Relaxed structures from a DFT study of SiClCH3 adsorbed on Co(0001)

They can include metastable forms and reference structures, such as a clean host or a free molecule. Learned potentials proposed many of the starting structures, and made any amorphous part.

A slab (CClCo64H3Si, net moment 102.8 μB), relaxed in rev-vdW-DF2 with the first 32 atoms held:
70
Lattice="9.913 0 0 -4.9565 8.5849 0 0 0 22.5" pbc="T T F"
Co 0 1.431 6
Co 2.478 1.431 6
Co 4.957 1.431 6
Co 7.435 1.431 6
Co -1.239 3.577 6
Co 1.239 3.577 6
Co 3.717 3.577 6
Co 6.196 3.577 6
Co -2.478 5.723 6
Co 0 5.723 6
Co 2.478 5.723 6
Co 4.957 5.723 6
Co -3.717 7.87 6
Co -1.239 7.87 6
Co 1.239 7.87 6
Co 3.717 7.87 6
Co 1.239 0.715 8.001
Co 3.717 0.715 8.001
Co 6.196 0.715 8.001
Co 8.674 0.715 8.001
Co 0 2.862 8.001
Co 2.478 2.862 8.001
Co 4.957 2.862 8.001
Co 7.435 2.862 8.001
Co -1.239 5.008 8.001
Co 1.239 5.008 8.001
Co 3.717 5.008 8.001
Co 6.196 5.008 8.001
Co -2.478 7.154 8.001
Co 0 7.154 8.001
Co 2.478 7.154 8.001
Co 4.957 7.154 8.001
Co 0.009 1.421 10.02
Co 4.964 1.427 10.038
Co 7.444 1.427 10.04
Co -1.234 3.58 10.024
Co 6.2 3.572 10.039
Co -2.471 5.719 10.05
Co 0 5.718 10.024
Co 2.491 5.721 10.019
Co 4.968 5.718 10.041
Co -3.707 7.863 10.041
Co -1.232 7.868 10.039
Co 1.246 7.864 10.04
Co 3.724 7.866 10.039
Co 2.483 1.437 10.052
Co 1.252 3.569 10.064
Co 3.714 3.571 10.052
Co 1.23 0.703 11.97
Co 3.729 0.699 11.971
Co 6.205 0.71 11.977
Co 8.676 0.714 11.982
Co -0.042 2.822 11.987
Co 4.977 2.86 11.971
Co 7.444 2.86 11.981
Co -1.22 4.997 11.99
Co 3.724 5.022 11.971
Co 6.208 5.003 11.983
Co 1.253 5.065 11.985
Co -2.468 7.146 11.983
Co 0.007 7.147 11.981
Co 2.481 7.153 11.982
Co 4.961 7.152 11.982
Co 2.495 2.852 12.065
Si 0.736 3.87 13.793
Cl 2.564 2.813 14.53
H -0.981 4.861 15.261
C -0.04 4.321 15.44
H -0.246 3.411 16.022
H 0.645 4.963 16.015

A slab (CClCo64H3Si, net moment 102.8 μB), relaxed in rev-vdW-DF2 with the first 32 atoms held:
70
Lattice="9.913 0 0 -4.9565 8.5849 0 0 0 22.5" pbc="T T F"
Co 0 1.431 6
Co 2.478 1.431 6
Co 4.957 1.431 6
Co 7.435 1.431 6
Co -1.239 3.577 6
Co 1.239 3.577 6
Co 3.717 3.577 6
Co 6.196 3.577 6
Co -2.478 5.723 6
Co 0 5.723 6
Co 2.478 5.723 6
Co 4.957 5.723 6
Co -3.717 7.87 6
Co -1.239 7.87 6
Co 1.239 7.87 6
Co 3.717 7.87 6
Co 1.239 0.715 8.001
Co 3.717 0.715 8.001
Co 6.196 0.715 8.001
Co 8.674 0.715 8.001
Co 0 2.862 8.001
Co 2.478 2.862 8.001
Co 4.957 2.862 8.001
Co 7.435 2.862 8.001
Co -1.239 5.008 8.001
Co 1.239 5.008 8.001
Co 3.717 5.008 8.001
Co 6.196 5.008 8.001
Co -2.478 7.154 8.001
Co 0 7.154 8.001
Co 2.478 7.154 8.001
Co 4.957 7.154 8.001
Co -0.005 1.419 10.048
Co 2.49 1.432 10.014
Co 4.966 1.428 10.042
Co -1.231 3.576 10.038
Co 1.247 3.571 10.04
Co 3.724 3.573 10.04
Co 6.203 3.57 10.042
Co -2.474 5.718 10.041
Co 0.006 5.72 10.039
Co 2.487 5.72 10.04
Co 4.961 5.713 10.014
Co -3.715 7.869 10.035
Co -1.233 7.868 10.041
Co 1.244 7.863 10.039
Co 3.725 7.88 10.048
Co 7.45 1.422 10.058
Co 1.282 0.742 11.982
Co 3.716 0.714 11.982
Co 6.183 0.709 11.974
Co 0.014 2.872 11.975
Co 2.482 2.857 11.978
Co 4.958 2.861 11.983
Co 7.434 2.876 11.974
Co -1.238 5.015 11.98
Co 1.242 5.006 11.978
Co 3.723 5.007 11.978
Co 6.196 5.01 11.982
Co 2.477 7.137 11.975
Co 4.956 7.104 11.983
Co -2.482 7.156 11.991
Co -0.006 7.15 11.98
Co 8.668 0.719 12.066
Si -4.446 8.292 13.8
Cl 8.603 0.756 14.551
H -2.71 7.296 15.239
C -3.647 7.837 15.434
H 1.527 0.162 16.013
H 5.59 7.196 16.019

A slab (CClCo64H3Si, net moment 103.8 μB), relaxed in rev-vdW-DF2 with the first 32 atoms held:
70
Lattice="9.913 0 0 -4.9565 8.5849 0 0 0 22.5" pbc="T T F"
Co 0 1.431 6
Co 2.478 1.431 6
Co 4.957 1.431 6
Co 7.435 1.431 6
Co -1.239 3.577 6
Co 1.239 3.577 6
Co 3.717 3.577 6
Co 6.196 3.577 6
Co -2.478 5.723 6
Co 0 5.723 6
Co 2.478 5.723 6
Co 4.957 5.723 6
Co -3.717 7.87 6
Co -1.239 7.87 6
Co 1.239 7.87 6
Co 3.717 7.87 6
Co 1.239 0.715 8.001
Co 3.717 0.715 8.001
Co 6.196 0.715 8.001
Co 8.674 0.715 8.001
Co 0 2.862 8.001
Co 2.478 2.862 8.001
Co 4.957 2.862 8.001
Co 7.435 2.862 8.001
Co -1.239 5.008 8.001
Co 1.239 5.008 8.001
Co 3.717 5.008 8.001
Co 6.196 5.008 8.001
Co -2.478 7.154 8.001
Co 0 7.154 8.001
Co 2.478 7.154 8.001
Co 4.957 7.154 8.001
Co 2.488 1.428 10.036
Co 4.969 1.428 10.037
Co -1.23 3.573 10.036
Co 1.249 3.571 10.038
Co 3.727 3.572 10.041
Co 6.205 3.571 10.037
Co -2.468 5.718 10.038
Co 0.01 5.718 10.038
Co 2.489 5.717 10.036
Co 4.965 5.718 10.038
Co -3.706 7.863 10.034
Co -1.23 7.864 10.036
Co 1.248 7.866 10.038
Co -0.003 1.419 10.056
Co 7.455 1.418 10.06
Co 3.728 7.878 10.055
Co 1.268 0.712 11.965
Co 3.721 0.711 11.975
Co 6.186 0.711 11.981
Co 0.015 2.875 11.971
Co 2.489 2.861 11.981
Co 4.961 2.863 11.978
Co 7.436 2.876 11.968
Co -1.232 5.007 11.981
Co 1.247 5.006 11.982
Co 3.723 5.003 11.982
Co 6.204 5.003 11.982
Co -2.467 7.148 11.98
Co 0.003 7.145 11.976
Co 2.478 7.134 11.967
Co 4.972 7.134 11.97
Co 8.681 0.712 12.081
Cl 9.117 0.699 14.491
H 6.122 1.619 14.501
H 1.15 8.429 14.499
C 6.141 0.731 15.169
H 5.235 0.738 15.793
Si 7.735 0.716 16.164
